Relaxed structures from a DFT study of Mg on Zn's site next to interstitial O in InGaZnO4 (P2/m)

They can include metastable forms and reference structures, such as a clean host or a free molecule. Learned potentials proposed many of the starting structures, and made any amorphous part.

A periodic cell (Ga24In24MgO97Zn23, charge +1, net moment 1 μB), relaxed in HSE06:
169
Lattice="-9.4983 3.2922 -8.6329 -2.0037 -9.8765 8.6329 -7.7547 6.5843 8.6329" pbc="T T T"
O -11.435 4.929 -5.45
O -8.601 3.28 -5.32
In -10.502 -0.006 -4.299
In -7.627 1.645 -4.319
In -10.495 3.285 -4.33
O -6.662 0.009 -3.3
O -12.382 3.286 -3.306
O -9.551 -1.646 -3.178
O -9.551 1.648 -3.184
Zn -12.454 0.008 -1.312
Zn -6.691 0.001 -1.315
Ga -9.556 1.646 -1.262
Zn -12.441 3.295 -1.321
Zn -6.687 3.295 -1.342
Ga -9.556 4.939 -1.277
Zn -12.453 6.584 -1.328
Ga -15.302 8.211 -1.286
Ga -9.544 -1.661 -1.238
Ga -3.793 1.637 -1.247
O -4.713 -0.009 -1.066
O -10.461 -3.307 -1.049
O -10.455 0.003 -1.022
O -10.45 3.295 -1.01
O -13.468 4.932 -0.952
O -7.699 -1.644 -0.931
O -13.469 1.663 -0.926
O -7.719 1.66 -0.899
O -9.549 -4.965 0.907
O -9.533 -1.675 0.908
O -3.778 1.617 0.901
O -15.295 8.236 0.938
O -12.547 -3.294 1.032
O -6.786 -3.3 1.03
O -3.818 -1.652 0.958
O -12.561 0.007 1.015
O -9.55 1.635 0.998
O -15.286 4.926 0.951
O -9.551 4.956 1.007
O -12.567 6.588 1.015
O -6.793 0.004 1.054
O -1.036 -0.005 1.06
O -12.53 3.301 1.058
O -6.776 3.294 1.095
Ga -7.703 -4.946 1.227
Ga -7.695 -1.654 1.242
Ga -13.452 -1.644 1.23
Zn -10.58 -0.038 1.241
Ga -7.7 1.648 1.209
Ga -13.458 1.657 1.241
Zn -10.569 -6.598 1.323
Zn -10.564 -3.313 1.302
Ga -1.981 -1.625 1.277
Zn -4.816 -0.004 1.338
Zn -10.559 3.296 1.297
Ga -13.453 4.938 1.259
Zn -4.819 -3.294 1.35
Zn -16.264 6.581 1.368
O -7.704 -4.939 3.176
O -7.698 -1.65 3.186
O -1.954 -1.654 3.205
O -13.446 -1.648 3.176
O -10.658 -0.112 3.238
O -13.437 1.653 3.189
O -7.704 1.682 3.198
O -4.718 3.287 3.224
O -13.432 4.941 3.206
O -7.704 4.899 3.199
O -10.667 6.702 3.24
O -13.464 8.24 3.19
O -10.606 -3.324 3.293
O -4.858 -3.285 3.334
O -4.857 0.009 3.326
O -16.353 3.296 3.328
O -10.528 3.292 3.346
O -16.359 6.577 3.333
In -9.691 1.507 4.11
In -6.595 3.29 4.093
In -9.694 5.08 4.104
In -6.758 -6.575 4.309
In -9.625 -4.955 4.297
In -3.882 -4.922 4.339
In -12.5 -3.3 4.297
In -6.757 -3.294 4.32
In -9.633 -1.699 4.306
In -15.347 -1.637 4.305
In -3.883 -1.643 4.331
In -12.52 -0.018 4.317
In -6.753 -0.005 4.337
In -3.837 1.634 4.315
In -15.376 1.65 4.313
In -12.49 3.294 4.339
In -15.374 4.933 4.335
In -12.528 6.612 4.328
O -8.655 -6.587 5.322
O -2.897 -6.566 5.324
O -14.389 -3.292 5.318
O -8.657 -3.322 5.322
O -2.899 -3.281 5.338
O -14.405 0.006 5.317
O -8.686 -0.029 5.268
O -14.393 3.288 5.326
O -5.812 -8.214 5.444
O -11.553 -4.946 5.437
O -5.819 -4.936 5.45
O -11.557 -1.665 5.436
O -5.811 -1.639 5.448
O -17.304 1.638 5.44
O -11.521 1.624 5.398
O -5.801 1.699 5.389
O -11.523 4.964 5.402
O -8.561 2.637 5.664
O -8.573 3.951 5.67
Zn -2.942 -6.59 7.311
Zn -8.695 -3.29 7.308
Zn -14.446 0.001 7.311
Zn -8.713 0.016 7.271
Zn -14.438 3.288 7.318
Zn -8.713 6.561 7.266
Ga -5.806 -4.923 7.39
Ga -11.546 -1.638 7.382
Ga -5.816 -1.626 7.397
Ga -17.312 1.627 7.388
Ga -11.549 1.641 7.365
Ga -5.8 1.661 7.352
Ga -11.553 4.943 7.364
O -18.229 -0.031 7.531
O -6.729 0.031 7.541
O -12.445 3.291 7.536
O -6.718 -6.585 7.609
O -12.46 -3.297 7.608
O -6.723 -3.277 7.588
O -12.463 0.008 7.558
O -6.693 3.289 7.633
O -3.951 -8.246 7.686
O -9.727 -4.948 7.732
O -3.961 -4.943 7.689
O -15.476 -1.642 7.672
O -9.701 -1.641 7.688
O -15.467 1.644 7.7
Mg -8.663 3.29 7.694
O -9.732 1.638 7.756
O -9.737 4.941 7.763
O -5.79 -4.911 9.537
O -11.537 -1.616 9.534
O -5.805 -1.624 9.555
O -11.568 1.655 9.582
O -8.801 -3.293 9.685
O -14.544 -0.009 9.662
O -8.792 -0.001 9.696
O -8.793 3.289 9.698
Ga -9.705 -4.937 9.842
Ga -3.944 -8.238 9.864
Zn -6.774 -6.586 9.863
Zn -12.588 -3.251 9.874
Ga -15.465 -1.641 9.876
Ga -9.701 -1.641 9.88
Ga -9.734 1.62 9.916
Zn -6.817 -3.278 9.954
Zn -12.573 0.01 9.96
Zn -6.823 0.012 9.973
O -9.707 -1.646 11.824
O -9.709 1.65 11.842
O -6.86 -3.294 11.943
O -12.614 0.031 11.947
In -11.639 -1.595 12.946
In -8.756 -3.288 12.964
In -8.754 -0.002 12.958
O -10.69 -3.269 13.9
O -7.807 -4.994 14.015

A periodic cell (Ga24In24MgO97Zn23), relaxed in HSE06:
169
Lattice="-9.4983 3.2922 -8.6329 -2.0037 -9.8765 8.6329 -7.7547 6.5843 8.6329" pbc="T T T"
O -11.465 4.982 -5.403
O -8.579 3.305 -5.302
In -10.502 -0.005 -4.301
In -7.636 1.653 -4.319
In -10.494 3.307 -4.336
O -6.682 0.008 -3.329
O -12.391 3.287 -3.319
O -9.56 -1.646 -3.192
O -9.561 1.653 -3.194
Zn -12.442 0.009 -1.32
Zn -6.741 0.024 -1.348
Ga -3.798 1.657 -1.251
Zn -12.425 3.286 -1.332
Zn -6.69 3.298 -1.315
Zn -12.437 6.586 -1.308
Ga -9.558 -1.632 -1.244
Ga -9.562 1.658 -1.247
Ga -9.549 4.937 -1.233
Ga -15.301 8.226 -1.244
O -10.459 -3.281 -1.05
O -10.464 0.011 -1.048
O -4.768 0.038 -1.034
O -10.463 3.295 -1.041
O -7.717 -1.641 -0.938
O -13.461 1.654 -0.931
O -7.725 1.661 -0.921
O -13.438 4.924 -0.919
O -3.688 -1.635 0.792
O -9.542 -1.632 0.929
O -9.544 1.652 0.943
O -3.779 1.651 0.925
O -15.298 4.924 0.91
O -9.543 4.934 0.924
O -15.307 8.233 0.927
O -9.52 -4.898 0.954
O -12.538 0.003 1.041
O -6.78 -0.005 1.037
O -12.534 -3.267 1.054
O -6.783 -3.275 1.07
O -12.529 3.285 1.064
O -6.79 3.292 1.051
O -12.538 6.587 1.051
Ga -7.699 -1.641 1.249
O -1.004 0.076 1.223
Ga -13.452 1.646 1.233
Ga -7.698 1.64 1.245
Ga -13.455 4.933 1.222
Zn -10.526 -6.549 1.334
Ga -7.685 -4.921 1.263
Zn -10.557 -3.276 1.347
Zn -4.786 -3.272 1.293
Ga -13.451 -1.633 1.266
Ga -1.871 -1.617 1.289
Zn -10.561 0.01 1.337
Zn -4.785 -0.009 1.301
Zn -16.31 6.572 1.312
Zn -10.552 3.297 1.361
O -13.502 4.94 3.149
O -7.691 -4.937 3.206
O -1.948 -1.662 3.199
O -13.453 -1.637 3.208
O -7.703 -1.644 3.193
O -13.467 1.63 3.179
O -7.69 1.624 3.181
O -7.727 4.928 3.214
O -13.461 8.243 3.18
O -10.608 -3.286 3.332
O -4.836 -3.277 3.284
O -10.609 0.003 3.323
O -4.833 -0.019 3.285
O -16.377 3.29 3.295
O -4.849 3.294 3.313
O -10.601 6.543 3.347
O -16.377 6.593 3.297
O -10.596 3.304 3.353
In -6.753 -6.584 4.326
In -9.622 -4.931 4.337
In -3.88 -4.938 4.304
In -6.744 -3.289 4.299
In -15.382 -1.645 4.33
In -9.627 -1.645 4.323
In -3.875 -1.648 4.329
In -12.508 0.004 4.333
In -6.744 -0.006 4.302
In -15.397 1.642 4.299
In -9.622 1.638 4.328
In -3.875 1.646 4.32
In -12.545 3.281 4.26
In -6.745 3.282 4.303
In -15.4 4.94 4.29
In -12.541 6.59 4.267
In -12.505 -3.279 4.353
In -9.659 4.907 4.463
O -8.645 -6.587 5.332
O -2.913 -6.592 5.316
O -14.415 -3.283 5.341
O -8.64 -3.288 5.325
O -2.907 -3.298 5.324
O -14.414 0.008 5.326
O -8.642 -0.016 5.32
O -8.586 3.218 5.331
O -14.441 3.288 5.291
O -5.806 -8.239 5.441
O -5.796 -4.93 5.436
O -5.798 -1.653 5.436
O -5.778 1.619 5.431
O -17.313 1.651 5.429
O -11.575 1.656 5.443
O -11.772 4.932 5.39
O -11.554 -4.937 5.451
O -11.553 -1.637 5.457
O -9.997 4.629 7.001
Zn -2.941 -6.541 7.305
Zn -8.695 -3.304 7.31
Zn -14.445 -0.001 7.313
Zn -8.702 -0.027 7.306
Mg -8.623 3.199 7.346
Zn -14.495 3.289 7.266
Ga -11.792 4.927 7.344
Ga -5.801 -4.933 7.384
Ga -11.561 -1.654 7.402
Ga -5.806 -1.65 7.384
Ga -11.559 1.638 7.382
Ga -5.778 1.625 7.379
Ga -17.262 1.688 7.374
O -6.71 -6.577 7.588
O -12.465 -3.297 7.588
O -6.716 -3.294 7.593
O -12.469 -0.009 7.6
O -6.716 -0.008 7.578
O -18.121 0.05 7.61
O -12.557 3.247 7.619
O -6.665 3.264 7.575
O -3.958 -8.193 7.718
O -9.712 -4.94 7.704
O -3.965 -4.921 7.701
O -9.719 -1.667 7.719
O -15.462 -1.646 7.717
O -9.722 1.609 7.683
O -15.445 1.653 7.709
O -9.039 5.127 7.938
O -5.789 -4.94 9.566
O -11.557 -1.659 9.578
O -5.796 -1.65 9.555
O -11.547 1.646 9.559
O -8.801 3.25 9.638
O -8.797 -3.307 9.695
O -14.552 0.009 9.677
O -8.8 -0.015 9.674
Ga -3.949 -8.196 9.919
Ga -9.713 -4.947 9.908
Zn -6.814 -3.297 9.945
Ga -9.71 -1.659 9.871
Ga -15.462 -1.641 9.862
Zn -12.573 0.001 9.943
Zn -6.821 -0.006 9.945
Ga -9.712 1.623 9.883
Zn -6.813 -6.583 9.957
Zn -12.564 -3.31 9.991
O -9.712 -1.647 11.815
O -9.712 1.642 11.827
O -6.856 -3.301 11.935
O -12.617 0.001 11.936
In -8.758 -3.302 12.911
In -11.645 -1.649 12.918
In -8.767 -0.004 12.945
O -10.643 -3.265 13.939
O -7.815 -4.93 14.077
Zn -10.518 -3.026 15.859

A periodic cell (Ga24In24MgO97Zn23, charge -2), relaxed in HSE06:
169
Lattice="-9.4983 3.2922 -8.6329 -2.0037 -9.8765 8.6329 -7.7547 6.5843 8.6329" pbc="T T T"
O -11.514 4.952 -5.514
O -8.574 3.335 -5.23
In -10.552 3.291 -4.403
In -10.505 0.023 -4.302
In -7.611 1.656 -4.259
O -12.449 3.297 -3.356
O -6.63 -0.032 -3.322
O -9.538 -1.618 -3.18
O -9.598 1.662 -3.203
Zn -12.441 3.308 -1.38
Zn -12.467 6.606 -1.359
Zn -12.437 0.012 -1.317
Zn -6.716 0.014 -1.33
Ga -9.544 1.636 -1.259
Ga -9.657 4.928 -1.309
Ga -15.301 8.256 -1.323
Ga -9.549 -1.662 -1.227
Ga -3.776 1.612 -1.242
O -10.432 -3.316 -1.1
O -4.721 -0.024 -1.052
Mg -6.665 3.413 -1.132
O -10.453 -0.018 -1.045
O -7.723 1.65 -1.007
O -10.506 3.259 -0.991
O -7.709 -1.668 -0.925
O -13.418 1.684 -0.91
O -13.455 4.945 -0.931
O -9.354 4.942 0.798
O -9.524 -4.946 0.933
O -9.559 -1.69 0.948
O -3.789 -1.655 0.918
O -9.558 1.598 0.945
O -3.791 1.629 0.892
O -15.29 4.954 0.929
O -12.483 -3.308 1.037
O -6.81 -0.063 1.036
O -12.519 0.018 1.048
O -12.526 6.586 1.049
O -15.291 8.248 0.971
O -6.802 -3.335 1.055
O -1.003 -0.006 1.083
O -6.854 3.078 1.071
O -12.519 3.31 1.084
Ga -13.391 -1.645 1.234
Ga -1.944 -1.63 1.212
Ga -13.45 1.659 1.244
Ga -13.439 4.943 1.23
Zn -4.82 -3.291 1.325
Ga -7.711 -1.695 1.259
Zn -10.567 -0.026 1.346
Zn -4.822 0.003 1.294
Ga -7.746 1.534 1.318
Zn -10.492 3.317 1.273
Zn -16.296 6.607 1.339
Zn -10.529 -6.57 1.406
Ga -7.721 -4.953 1.366
Zn -10.529 -3.346 1.437
O -7.71 -1.66 3.197
O -1.971 -1.655 3.159
O -13.409 -1.638 3.187
O -13.433 1.641 3.193
O -7.701 4.829 3.206
O -13.452 4.942 3.178
O -13.435 8.221 3.195
O -7.716 -4.944 3.27
O -4.864 -3.294 3.311
O -10.601 -0.025 3.339
O -4.886 0.008 3.275
O -7.737 1.579 3.257
O -16.373 3.316 3.319
O -10.575 3.291 3.279
O -4.881 3.296 3.26
O -16.356 6.607 3.325
O -10.576 6.561 3.271
O -10.587 -3.354 3.414
In -12.552 -3.281 4.278
In -9.628 -1.669 4.349
In -15.402 -1.635 4.265
In -3.896 -1.636 4.281
In -12.5 -0.008 4.345
In -6.767 -0.019 4.344
In -15.379 1.641 4.288
In -9.635 1.632 4.35
In -3.901 1.66 4.257
In -12.493 3.292 4.268
In -6.747 3.276 4.339
In -15.375 4.942 4.305
In -9.612 4.928 4.311
In -12.489 6.578 4.279
In -6.759 -6.582 4.374
In -3.895 -4.921 4.367
In -6.749 -3.304 4.354
In -9.704 -4.968 4.684
O -14.465 -3.266 5.292
O -2.91 -3.254 5.327
O -14.4 -0.008 5.311
O -14.39 3.29 5.294
O -8.663 3.282 5.344
O -5.771 -8.29 5.437
O -8.573 -6.684 5.398
O -2.935 -6.532 5.389
O -11.911 -4.942 5.383
O -8.593 -3.224 5.362
O -5.772 -1.602 5.421
O -8.67 -0.023 5.374
O -17.318 1.621 5.376
O -5.8 1.649 5.446
O -11.558 1.661 5.435
O -11.543 4.925 5.423
O -5.797 -4.933 5.48
O -11.553 -1.657 5.484
O -9.913 -5.007 6.912
Zn -8.647 6.575 7.232
Zn -8.668 -3.414 7.342
Zn -14.447 0.004 7.302
Ga -17.291 1.628 7.33
Zn -14.456 3.274 7.284
Zn -8.694 3.287 7.326
Zn -2.927 -6.58 7.36
Ga -11.543 -1.657 7.425
Ga -5.749 -1.591 7.377
Zn -8.705 -0.046 7.361
Ga -11.557 1.646 7.385
Ga -5.802 1.667 7.394
Ga -11.56 4.931 7.368
Ga -5.809 -4.935 7.473
O -6.565 -3.208 7.527
O -6.636 -6.64 7.555
O -12.515 -3.279 7.633
O -18.205 0.002 7.587
O -12.462 0.007 7.572
O -6.704 0.025 7.589
O -15.467 1.639 7.63
O -12.472 3.289 7.588
O -6.701 3.32 7.577
O -3.924 -8.271 7.705
O -3.924 -4.927 7.714
O -15.482 -1.637 7.705
O -9.723 1.642 7.688
O -9.71 4.962 7.688
O -9.693 -1.733 7.8
O -8.148 -4.752 8.686
O -5.695 -4.973 9.575
O -11.601 -1.593 9.562
O -5.794 -1.643 9.581
O -11.546 1.653 9.571
O -8.784 3.307 9.65
O -14.566 0.012 9.677
O -8.796 0.064 9.662
Ga -3.953 -8.238 9.833
Zn -6.927 -3.37 9.802
Zn -6.868 -6.555 9.865
Ga -9.518 -4.928 9.934
Zn -12.505 -3.33 9.912
Ga -15.456 -1.652 9.89
Ga -9.71 1.684 9.912
Ga -9.776 -1.524 9.952
Zn -12.604 0.033 9.996
Zn -6.805 -0.008 9.968
O -8.922 -3.08 10.297
O -9.715 1.696 11.846
O -6.783 -3.294 11.883
O -9.832 -1.399 11.905
O -12.636 0.028 11.974
In -8.774 -3.229 12.673
In -11.652 -1.62 12.985
In -8.768 0.05 13.034
O -10.607 -3.293 13.881
O -7.818 -4.911 14.022

A periodic cell (Ga24In24MgO97Zn23, charge +1, net moment 1 μB), relaxed in DD-r2SCAN (24.7% exact exchange):
169
Lattice="-9.4467 3.2725 -8.5453 -1.9887 -9.8174 8.5453 -7.7065 6.545 8.5453" pbc="T T T"
O -11.372 4.899 -5.394
O -8.554 3.259 -5.268
In -10.444 -0.006 -4.254
In -7.586 1.635 -4.271
In -10.437 3.265 -4.283
O -6.625 0.009 -3.259
O -12.311 3.266 -3.262
O -9.498 -1.636 -3.14
O -9.499 1.638 -3.146
Zn -12.382 0.007 -1.286
Zn -6.652 0.002 -1.288
Zn -12.366 3.274 -1.293
Zn -6.648 3.274 -1.314
Ga -9.503 4.909 -1.253
Zn -12.379 6.544 -1.3
Ga -15.216 8.163 -1.258
Ga -9.491 -1.652 -1.217
Ga -9.503 1.635 -1.239
Ga -3.775 1.628 -1.225
O -10.402 -3.286 -1.031
O -10.395 0.003 -1.005
O -4.686 -0.008 -1.048
O -10.388 3.274 -0.987
O -7.657 -1.634 -0.919
O -7.679 1.65 -0.886
O -13.394 1.652 -0.913
O -13.391 4.901 -0.936
O -9.493 -4.935 0.903
O -9.476 -1.666 0.905
O -3.796 -1.642 0.95
O -3.756 1.608 0.898
O -15.196 4.897 0.943
O -15.206 8.187 0.929
O -12.475 -3.274 1.024
O -6.747 -3.28 1.02
O -12.489 0.006 1.007
O -6.754 0.003 1.043
O -1.032 -0.005 1.049
O -9.493 1.622 1
O -12.457 3.279 1.049
O -9.494 4.927 1.011
O -12.495 6.548 1.005
O -6.737 3.273 1.084
Ga -7.657 -4.916 1.213
Ga -13.373 -1.635 1.218
Ga -7.648 -1.644 1.228
Zn -10.522 -0.041 1.228
Ga -13.378 1.646 1.229
Ga -7.653 1.637 1.199
Ga -13.373 4.907 1.243
Zn -10.511 -6.558 1.303
Zn -10.505 -3.294 1.286
Zn -4.793 -3.274 1.331
Ga -1.968 -1.617 1.261
Zn -4.79 -0.003 1.321
Zn -10.499 3.275 1.282
Zn -16.174 6.541 1.349
O -7.659 -4.909 3.145
O -13.368 -1.639 3.148
O -7.653 -1.64 3.156
O -1.944 -1.643 3.174
O -10.599 -0.118 3.207
O -13.355 1.643 3.16
O -7.655 1.67 3.168
O -4.692 3.267 3.198
O -13.352 4.911 3.175
O -7.655 4.87 3.168
O -10.608 6.668 3.207
O -13.387 8.191 3.158
O -10.544 -3.306 3.26
O -4.829 -3.265 3.3
O -4.828 0.009 3.295
O -16.257 3.277 3.293
O -10.465 3.272 3.314
O -16.262 6.537 3.299
In -9.633 1.496 4.064
In -6.559 3.269 4.066
In -9.637 5.052 4.056
In -6.718 -6.535 4.268
In -9.569 -4.927 4.257
In -3.859 -4.893 4.3
In -12.427 -3.281 4.257
In -6.717 -3.274 4.281
In -9.576 -1.69 4.269
In -15.258 -1.628 4.269
In -3.859 -1.634 4.293
In -12.446 -0.019 4.282
In -6.713 -0.005 4.3
In -15.286 1.64 4.273
In -3.814 1.624 4.28
In -12.414 3.274 4.302
In -15.284 4.903 4.295
In -12.455 6.573 4.29
O -8.636 -0.027 5.223
O -8.604 -6.548 5.277
O -2.878 -6.527 5.278
O -14.303 -3.273 5.275
O -8.605 -3.304 5.277
O -2.88 -3.262 5.291
O -14.321 0.006 5.273
O -5.765 1.687 5.347
O -14.307 3.269 5.279
O -5.778 -8.163 5.395
O -11.486 -4.918 5.389
O -5.784 -4.907 5.401
O -11.489 -1.657 5.39
O -5.777 -1.631 5.401
O -17.203 1.629 5.392
O -11.448 1.614 5.351
O -11.45 4.935 5.354
O -8.502 2.621 5.604
O -8.513 3.93 5.61
Zn -2.921 -6.55 7.249
Zn -8.641 -3.273 7.248
Zn -8.659 0.016 7.21
Zn -8.66 6.521 7.204
Ga -5.772 -4.895 7.325
Ga -11.478 -1.628 7.318
Ga -5.782 -1.618 7.333
Zn -14.358 0.002 7.251
Ga -17.211 1.618 7.322
Ga -11.481 1.632 7.302
Ga -5.766 1.649 7.294
Zn -14.351 3.268 7.256
Ga -11.485 4.913 7.3
O -6.676 -6.545 7.538
O -12.384 -3.279 7.539
O -6.681 -3.259 7.52
O -18.123 -0.029 7.463
O -12.388 0.008 7.488
O -6.688 0.028 7.475
O -12.371 3.272 7.466
O -3.928 -8.197 7.612
O -3.938 -4.914 7.615
O -15.384 -1.632 7.599
O -9.643 -1.632 7.614
O -15.377 1.635 7.625
Mg -8.611 3.27 7.613
O -6.654 3.268 7.562
O -9.671 -4.92 7.659
O -9.673 1.631 7.682
O -9.678 4.909 7.688
O -5.753 -4.883 9.448
O -11.466 -1.606 9.443
O -5.766 -1.616 9.465
O -11.497 1.645 9.486
O -8.746 -3.274 9.587
O -14.457 -0.008 9.564
O -8.739 -0.001 9.598
O -8.739 3.27 9.607
Ga -9.643 -4.908 9.744
Ga -3.917 -8.189 9.762
Zn -6.733 -6.547 9.767
Zn -12.514 -3.229 9.772
Ga -15.371 -1.631 9.773
Ga -9.639 -1.632 9.778
Ga -9.672 1.612 9.812
Zn -6.775 -3.259 9.851
Zn -12.498 0.01 9.855
Zn -6.782 0.012 9.866
O -9.646 -1.638 11.705
O -9.65 1.639 11.723
O -6.817 -3.275 11.825
O -12.537 0.033 11.825
In -8.701 -3.268 12.839
In -11.567 -1.584 12.82
In -8.699 -0.001 12.83
O -10.626 -3.251 13.765
O -7.757 -4.963 13.885

A periodic cell (Ga24In24MgO97Zn23), relaxed in DD-r2SCAN (24.7% exact exchange):
169
Lattice="-9.4467 3.2725 -8.5453 -1.9887 -9.8174 8.5453 -7.7065 6.545 8.5453" pbc="T T T"
O -11.401 4.951 -5.356
O -8.531 3.283 -5.257
In -10.444 -0.007 -4.26
In -7.594 1.641 -4.28
In -10.435 3.286 -4.297
O -6.646 0.006 -3.295
O -12.32 3.266 -3.285
O -9.507 -1.639 -3.159
O -9.508 1.642 -3.161
Zn -12.369 0.007 -1.301
Zn -6.701 0.021 -1.329
Zn -12.352 3.264 -1.313
Zn -6.651 3.277 -1.297
Zn -12.365 6.545 -1.29
Ga -9.505 -1.625 -1.227
Ga -9.509 1.647 -1.231
Ga -3.781 1.645 -1.235
Ga -9.498 4.906 -1.218
Ga -15.218 8.174 -1.228
O -10.4 -3.264 -1.039
O -10.404 0.009 -1.036
O -4.741 0.036 -1.023
O -10.404 3.273 -1.03
O -7.673 -1.634 -0.932
O -13.386 1.643 -0.927
O -7.682 1.65 -0.915
O -13.363 4.892 -0.913
O -3.656 -1.625 0.773
O -9.461 -4.868 0.94
O -9.485 -1.625 0.916
O -9.488 1.64 0.931
O -3.759 1.64 0.915
O -15.208 4.89 0.899
O -9.488 4.903 0.911
O -15.218 8.18 0.917
O -12.462 -3.249 1.034
O -12.466 0.002 1.022
O -6.739 -0.008 1.019
O -12.456 3.263 1.047
O -6.751 3.271 1.035
O -12.466 6.545 1.035
O -6.74 -3.256 1.052
Ga -7.636 -4.893 1.239
Ga -13.373 -1.625 1.242
Ga -7.652 -1.633 1.226
O -0.997 0.076 1.199
Ga -13.373 1.634 1.211
Ga -7.651 1.628 1.222
Ga -13.375 4.901 1.2
Zn -10.465 -6.511 1.308
Zn -10.499 -3.258 1.321
Zn -4.755 -3.251 1.268
Ga -1.851 -1.609 1.268
Zn -10.502 0.008 1.31
Zn -4.757 -0.013 1.276
Zn -10.492 3.276 1.338
Zn -16.217 6.528 1.287
O -13.389 1.616 3.14
O -7.644 1.611 3.141
O -13.423 4.908 3.111
O -13.382 8.192 3.142
O -7.644 -4.91 3.166
O -4.805 -3.258 3.244
O -1.935 -1.653 3.161
O -13.374 -1.63 3.168
O -7.658 -1.637 3.153
O -4.803 -0.023 3.244
O -7.684 4.896 3.177
O -10.547 -3.268 3.291
O -10.548 0 3.281
O -16.282 3.267 3.256
O -10.532 3.284 3.314
O -4.819 3.272 3.271
O -10.538 6.498 3.309
O -16.281 6.551 3.257
In -12.471 3.258 4.211
In -15.309 4.908 4.244
In -12.468 6.549 4.218
In -6.713 -6.547 4.279
In -9.565 -4.904 4.289
In -3.856 -4.911 4.258
In -12.431 -3.262 4.305
In -6.704 -3.271 4.251
In -15.292 -1.638 4.283
In -9.57 -1.638 4.275
In -3.85 -1.641 4.285
In -12.434 0.002 4.285
In -6.703 -0.009 4.255
In -15.307 1.629 4.252
In -9.565 1.625 4.279
In -3.851 1.633 4.272
In -6.704 3.26 4.254
In -9.602 4.875 4.426
O -14.355 3.265 5.238
O -2.896 -6.556 5.265
O -8.594 -6.55 5.278
O -14.33 -3.266 5.287
O -8.588 -3.27 5.27
O -2.888 -3.281 5.271
O -14.329 0.005 5.273
O -8.591 -0.019 5.266
O -8.531 3.191 5.276
O -11.71 4.9 5.335
O -5.772 -8.192 5.385
O -11.486 -4.91 5.395
O -5.762 -4.902 5.38
O -11.485 -1.629 5.401
O -5.763 -1.646 5.381
O -17.211 1.638 5.376
O -11.507 1.644 5.386
O -5.743 1.606 5.375
O -9.935 4.61 6.913
Zn -2.92 -6.503 7.238
Zn -8.641 -3.287 7.24
Zn -14.358 -0.005 7.244
Zn -8.648 -0.03 7.236
Zn -14.404 3.269 7.198
Ga -5.768 -4.905 7.311
Ga -11.494 -1.646 7.33
Ga -5.773 -1.642 7.312
Ga -11.493 1.627 7.309
Ga -5.744 1.612 7.306
Ga -17.159 1.676 7.305
Mg -8.571 3.177 7.271
Ga -11.719 4.898 7.27
O -6.67 -6.539 7.51
O -12.392 -3.278 7.511
O -6.676 -3.276 7.516
O -18.011 0.047 7.536
O -12.394 -0.011 7.523
O -6.675 -0.011 7.501
O -12.478 3.227 7.542
O -6.623 3.24 7.501
O -3.938 -8.146 7.639
O -9.656 -4.912 7.622
O -3.942 -4.893 7.619
O -9.663 -1.66 7.636
O -15.373 -1.639 7.634
O -15.352 1.641 7.629
O -9.666 1.597 7.603
O -8.966 5.087 7.845
O -5.752 -4.912 9.466
O -11.487 -1.651 9.48
O -5.758 -1.643 9.455
O -11.476 1.634 9.461
O -8.748 3.227 9.538
O -8.744 -3.289 9.591
O -14.464 0.006 9.572
O -8.746 -0.018 9.569
Ga -3.923 -8.147 9.809
Zn -6.773 -6.545 9.844
Ga -9.654 -4.919 9.8
Zn -6.775 -3.28 9.833
Ga -9.649 -1.652 9.763
Ga -15.368 -1.633 9.754
Zn -12.498 -0.001 9.832
Zn -6.781 -0.009 9.833
Ga -9.652 1.61 9.775
Zn -12.49 -3.293 9.88
O -9.651 -1.639 11.69
O -9.651 1.629 11.703
O -6.813 -3.284 11.807
O -12.54 -0.001 11.809
In -8.704 -3.284 12.778
In -11.573 -1.642 12.783
In -8.712 -0.007 12.813
O -10.575 -3.245 13.801
O -7.766 -4.903 13.934
Zn -10.448 -3.004 15.707
